Relaxed structures: amorphous Co59B22Fe10C9

A learned potential made each cell by melting and quenching, and DFT then relaxed it at 0 K.

A cell of the glass, with its volume free (B22C9Co58Fe10), relaxed in r2SCAN:
99
Lattice="9.6808 0 0 0 9.6808 0 0 0 9.6808" pbc="T T T"
Co 6.553 9.653 0.044
Co 3.294 1.108 0.143
C 7.659 6.559 0.219
Co 2.043 3.283 0.274
Co 2.988 8.245 0.298
B 5.089 5.249 0.385
C 8.769 9.396 0.612
Co 8.997 3.453 0.796
Co 0.688 7.566 0.942
Co 1.277 5.223 1.31
C 3.516 2.575 1.408
Co 7.995 1.216 1.472
Co 5.331 1.713 1.546
B 2.035 9.654 1.47
Co 6.451 5.982 1.629
C 2.357 6.722 1.567
Co 8.712 5.783 1.708
Co 4.842 8.987 1.653
Co 0.754 1.88 1.824
Fe 6.828 3.591 1.772
Co 7.623 8.209 1.78
Co 4.418 4.187 1.991
Fe 4.254 6.672 1.954
Co 0.134 9.384 2.388
Co 3.109 1.059 2.583
Co 2.371 3.324 2.832
Co 2.418 8.248 2.795
B 6.667 1.458 3.013
B 6.028 7.318 3.046
B 7.993 0.383 3.281
Co 0.301 4.51 3.309
B 7.882 6.805 3.329
Co 0.44 6.862 3.293
Fe 8.499 2.558 3.429
Co 2.649 5.697 3.488
Co 6.049 9.235 3.674
Co 7.544 4.816 3.752
B 3.998 9.501 3.761
Co 5.227 5.409 3.86
B 1.749 1.742 3.979
C 0.641 2.786 4.048
Co 5.78 2.931 3.99
B 3.875 3.919 4.014
C 0.805 8.601 4.021
Co 8.559 8.5 4.243
Co 4.242 7.607 4.451
Co 2.165 9.661 4.738
Co 3.6 1.998 4.831
B 1.115 5.662 4.893
Co 6.629 7.075 4.989
B 7.402 3.11 5.096
Co 7.366 1.048 5.153
Fe 2.067 3.818 5.329
Fe 8.741 6.245 5.401
Co 9.241 3.958 5.557
Co 0.992 7.591 5.635
B 6.362 8.952 5.634
Co 4.612 0.136 5.755
Fe 0.388 1.724 5.838
B 5.161 5.936 5.783
Co 4.478 3.978 5.909
B 5.846 2.391 6.019
Co 6.782 4.705 6.146
Co 3.07 6.077 6.071
B 2.672 0.757 6.522
Co 2.963 8.4 6.635
Co 8.074 8.72 6.584
C 8.544 0.851 6.761
Co 5.185 7.598 6.844
Co 7.791 2.678 7.029
Fe 0.904 5.47 7.01
Co 0.632 9.436 7.131
B 8.45 4.727 7.312
B 9.405 7.372 7.288
Co 6.422 0.751 7.408
Co 4.171 1.955 7.359
Co 7.415 6.563 7.501
B 5.839 3.29 7.622
Co 2.744 4.024 7.714
Fe 4.9 5.332 7.851
Co 1.773 1.81 7.958
B 6.591 8.472 8.04
Co 0.166 3.517 8.167
B 3.7 7.226 8.217
Co 1.533 7.426 8.235
B 2.481 9.594 8.262
Co 4.494 9.252 8.367
Co 8.722 1.142 8.669
C 1.497 4.914 8.988
Co 8.438 8.115 9.024
B 5.177 1.349 9.082
Co 6.953 4.814 9.08
Fe 9.371 5.812 9.079
Co 6.88 2.418 9.313
Co 4.583 3.409 9.344
Co 5.491 7.199 9.385
Co 3.146 5.814 9.531
Fe 0.889 0.102 9.611
C 0.589 2.087 9.567

A cell of the glass, with its volume free (B22C9Co60Fe10), relaxed in r2SCAN:
101
Lattice="9.7673 0 0 0 9.7673 0 0 0 9.7673" pbc="T T T"
B 0.737 7.624 0.086
B 2.65 7.832 0.068
Co 7.16 4.645 0.39
Co 9.285 5.937 0.363
Co 4.138 6.43 0.516
B 1.654 9.228 0.533
Co 3.593 2.272 0.808
Co 9.304 3.347 0.779
Co 7.332 9.592 0.949
B 1.63 3.11 1.007
B 8.676 7.868 1.139
B 7.47 2.095 1.257
Co 1.828 6.334 1.318
B 5.405 5.034 1.386
Fe 6.735 6.886 1.382
C 4.987 7.837 1.596
Co 4.85 0.465 1.791
Co 5.788 3.022 1.822
Fe 3.3 4.391 1.84
Co 9.253 1.002 1.873
B 8.445 4.836 1.931
Fe 2.167 0.813 2.034
Co 3.206 8.281 2.029
Co 0.589 8.493 2.064
Co 0.743 4.589 2.28
Co 9.013 6.536 2.828
Fe 6.796 0.987 3.016
Co 8.13 3.089 3.029
Fe 6.671 5.153 3.044
Fe 4.383 6.325 3.033
Co 8.054 8.662 3.157
B 3.629 -0.001 3.341
C 0.733 0.245 3.254
Fe 3.848 2.301 3.308
Co 5.599 8.459 3.33
Co 0.774 2.483 3.359
Co 1.645 6.623 3.572
B 6.04 3.264 3.782
Co 2.348 4.315 4.058
C 8.071 5.881 4.314
Fe 9.022 0.819 4.442
Co 2.167 0.634 4.544
C 2.252 2.495 4.515
Co 9.581 4.817 4.483
Co 0.672 8.501 4.457
Co 4.625 4.513 4.604
Co 3.412 8.166 4.593
Co 4.947 0.618 4.72
B 3.124 6.058 4.92
Co 7.021 2.083 5.04
B 8.887 2.959 4.987
B 8.6 8.228 5.133
C 5.292 2.765 5.207
Co 6.959 6.966 5.279
Fe 7.292 4.461 5.385
B 1.419 5.568 5.371
B 5.264 8.384 5.383
Co 7.1 9.489 5.52
Co 0.991 3.151 5.794
Co 3.524 2.532 5.854
C 1.773 9.169 6.002
Co 4.618 6.52 6.143
Co 1.945 7.274 6.347
C 6.247 5.673 6.574
Co 9.589 9.221 6.601
Co 8.553 1.71 6.721
B 8.883 3.848 6.677
Co 2.836 4.789 6.655
Co 3.693 9.524 6.663
B 7.997 7.921 6.832
Co 5.197 4.119 6.934
Co 1.663 1.131 6.993
Co 5.79 1.461 6.953
Co 0.499 5.248 7.074
Co 5.963 8.201 7.257
C 2.224 2.941 7.371
Co 7.896 5.774 7.493
Co 9.687 7.274 7.949
Co 7.299 3.385 8.037
B 0.036 0.85 8.11
Co 0.373 2.993 8.116
Fe 3.83 7.632 8.106
Co 7.472 9.756 8.073
B 5.071 0.003 8.178
Co 3.747 1.867 8.181
C 5.48 2.786 8.242
Co 1.67 8.864 8.212
B 3.831 5.382 8.318
Co 5.76 6.094 8.49
Co 1.969 6.225 8.732
B 8.892 4.464 8.758
Co 2.52 3.856 8.965
Co 7.674 7.597 9.026
Co 8.393 1.663 9.324
Co 4.864 4.023 9.482
B 0.812 4.576 9.485
Co 3.497 9.759 9.545
Co 1.361 1.417 9.636
Co 5.869 1.458 9.551
Co 9.449 9.308 9.625
Co 5.565 8.512 9.69

A cell of the glass, with its volume free (B22C9Co58Fe10), relaxed in r2SCAN:
99
Lattice="9.693 0 0 0 9.693 0 0 0 9.693" pbc="T T T"
Fe 4.295 0.83 0.063
Co 8.555 3.704 0.243
Co 3.545 3.12 0.508
Co 1.122 4.256 0.51
C 5.618 9.126 0.625
Co 6.657 7.216 0.701
C 3.188 7.356 0.704
Co 1.734 1.394 0.843
Co 5.439 4.782 0.882
B 7.363 5.241 0.869
Co 1.35 6.651 0.98
Co 2.308 8.859 1.394
B 5.344 2.731 1.506
Co 8.23 9.379 1.487
C 0.447 0.039 1.635
Co 6.188 0.933 1.591
B 2.827 4.599 1.654
Co 9.007 5.662 1.808
Co 7.338 3.301 2.149
Co 4.656 8.592 2.057
B 9.603 3.817 2.188
Co 3.656 6.233 2.236
Co 9.408 1.803 2.266
Co 3.875 1.448 2.402
B 5.613 7.001 2.544
Co 1.858 2.996 2.557
Co 0.217 7.93 2.6
B 7.558 1.111 2.918
Co 6.866 5.59 2.934
Co 1.328 5.41 2.988
Co 4.863 3.873 3.11
Co 7.241 8.048 3.238
Co 1.691 0.52 3.336
B 6.06 2.244 3.28
C 3.608 9.489 3.369
B 2.983 4.431 3.546
B 4.943 5.826 3.628
B 8.668 6.438 3.575
Co 2.57 7.916 3.639
Co 8.985 0.118 4.022
Co 8.861 4.445 4.014
Fe 5.658 0.374 4.067
B 6.809 3.919 4.153
Co 3.228 2.548 4.43
Co 4.933 7.721 4.445
Co 0.592 2.223 4.53
B 8.862 7.918 4.53
B 0.887 8.567 4.513
Co 7.853 2.139 4.588
Co 3.219 5.972 4.808
Co 0.685 6.589 4.881
Co 3.436 0.269 5.202
Co 1.521 4.27 5.21
Co 5.566 2.722 5.29
Co 5.679 5.299 5.283
Co 7.836 6.477 5.492
C 9.444 3.68 5.634
Co 7.271 8.891 5.579
C 8.581 0.668 5.823
C 5.121 0.922 5.841
Co 0.857 0.24 5.971
B 6.053 7.25 5.999
Fe 2.318 7.921 6.1
Co 3.781 4.097 6.155
Co 7.641 4.08 6.193
Co 2.196 2.116 6.445
Co 9.212 2.221 6.777
Co 5.178 8.999 6.826
Fe 6.898 1.344 6.899
Co 2.146 5.697 6.975
Co 4.505 6.52 7.103
C 8.165 5.867 7.229
Co 0.052 7.188 7.215
B 6.132 3.328 7.306
Fe 4.48 1.941 7.401
Fe 9.634 4.623 7.541
C 3.683 8.094 7.56
Co 8.714 9.42 7.582
Co 2.912 0.089 7.697
B 1.003 8.937 7.746
Fe 7.046 7.399 7.766
B 7.854 3.032 8.08
Co 2.151 3.641 8.179
Co 4.643 4.254 8.269
Co 0.96 1.191 8.375
Fe 6.989 4.936 8.472
Co 2.2 7.6 8.622
B 2.821 1.854 8.741
B 0.113 2.913 8.668
B 1.201 5.827 8.749
B 5.384 6.114 8.937
Co 6.634 9.557 8.9
Fe 4.564 7.95 9.232
Co 6.198 2.594 9.328
Co 8.892 6.323 9.277
B 8.166 8.319 9.323
Fe 8.447 1.347 9.427
Co 3.284 5.607 9.564
Co 0.324 8.755 9.671

A cell of the glass, with its volume free (B22C9Co60Fe10), relaxed in r2SCAN:
101
Lattice="9.7544 0 0 0 9.7544 0 0 0 9.7544" pbc="T T T"
Co 3.689 8.829 0.039
Co 6.465 2.78 0.122
Co 1.954 3.083 0.089
Co 8.802 2.666 0.236
Co 0.287 4.946 0.239
Fe 7.951 8.791 0.525
C 4.982 7.571 0.61
C 8.854 0.735 0.663
Co 5.22 4.613 0.799
Co 1.008 8.772 0.877
Fe 2.345 0.926 1.046
Co 2.147 6.765 0.998
Co 6.625 6.774 1.042
Co 7.756 4.756 1.059
Co 9.258 6.951 1.192
B 4.268 0.512 1.381
B 5.779 1.364 1.399
Co 4.084 2.533 1.367
Co 2.772 4.647 1.658
Co 5.756 8.971 1.651
Co 7.608 1.16 2.005
B 8.151 3.125 2.037
Co 4.382 6.449 1.994
Fe 0.321 1.499 2.191
B 0.888 5.755 2.195
B 2.078 2.861 2.32
Co 0.26 3.915 2.419
B 6.299 5.291 2.451
B 7.725 7.744 2.459
Co 3.328 8.756 2.454
Co 6.166 3.212 2.583
Co 9.167 9.049 2.659
B 1.488 9.464 2.761
Co 5.025 0.966 3.252
Co 8.76 5.955 3.268
Co 1.19 7.475 3.314
Co 2.62 1.268 3.432
B 4.906 5.131 3.591
Co 3.893 3.281 3.749
Fe 6.339 6.949 3.663
Co 6.988 9.292 3.719
C 8.54 0.719 3.762
B 5.005 8.641 3.754
Co 8.349 2.598 3.865
Fe 2.222 5.066 4
Co 3.708 6.925 4.097
Fe 0.969 2.753 4.409
B 9.319 4.476 4.487
Co 6.829 4.713 4.487
Co 0.583 0.067 4.612
Co 8.688 7.835 4.774
B 0.344 6.271 4.87
Fe 3.139 9.089 4.885
B 4.125 1.522 4.958
Co 5.993 2.572 4.972
B 1.187 7.904 5.277
Co 5.583 0.162 5.511
C 7.078 6.993 5.51
Co 7.973 0.729 5.603
Co 4.499 4.819 5.585
Fe 5.248 7.64 5.697
Co 2.36 1.46 5.905
Co 8.549 3.25 6.057
Co 0.92 4.682 6.086
Co 8.336 5.668 6.076
C 2.749 5.071 6.224
B 9.447 8.983 6.338
C 1.114 2.786 6.409
B 6.506 4.144 6.432
Co 2.999 6.872 6.458
Co 1.696 9.177 6.835
Co 0.073 1.246 6.923
Co 4.521 1.876 6.923
Co 0.383 7.02 6.861
Co 7.556 8.335 6.891
Co 6.227 6.104 7.242
Co 6.717 2.223 7.254
Fe 2.817 3.445 7.311
Co 4.169 9.127 7.342
B 6.204 0.233 7.433
C 4.575 7.185 7.453
B 9.584 5.314 7.874
C 8.482 2.412 8.028
Co 0.368 3.357 8.062
Co 5.208 4.096 8.102
Co 7.81 4.268 8.174
Co 2.78 1.154 8.348
Co 1.977 5.354 8.339
Co 9.563 8.697 8.422
Co 2.148 7.682 8.521
Co 7.902 0.678 8.567
Co 8.159 6.677 8.729
Fe 5.987 8.228 8.718
B 4.026 2.669 8.977
B 0.468 6.737 8.998
C 1.855 9.449 9.024
Co 4.247 6.361 9.099
Co 5.186 0.911 9.154
Co 0.536 1.092 9.245
B 6.494 5.41 9.191
B 3.532 4.367 9.351
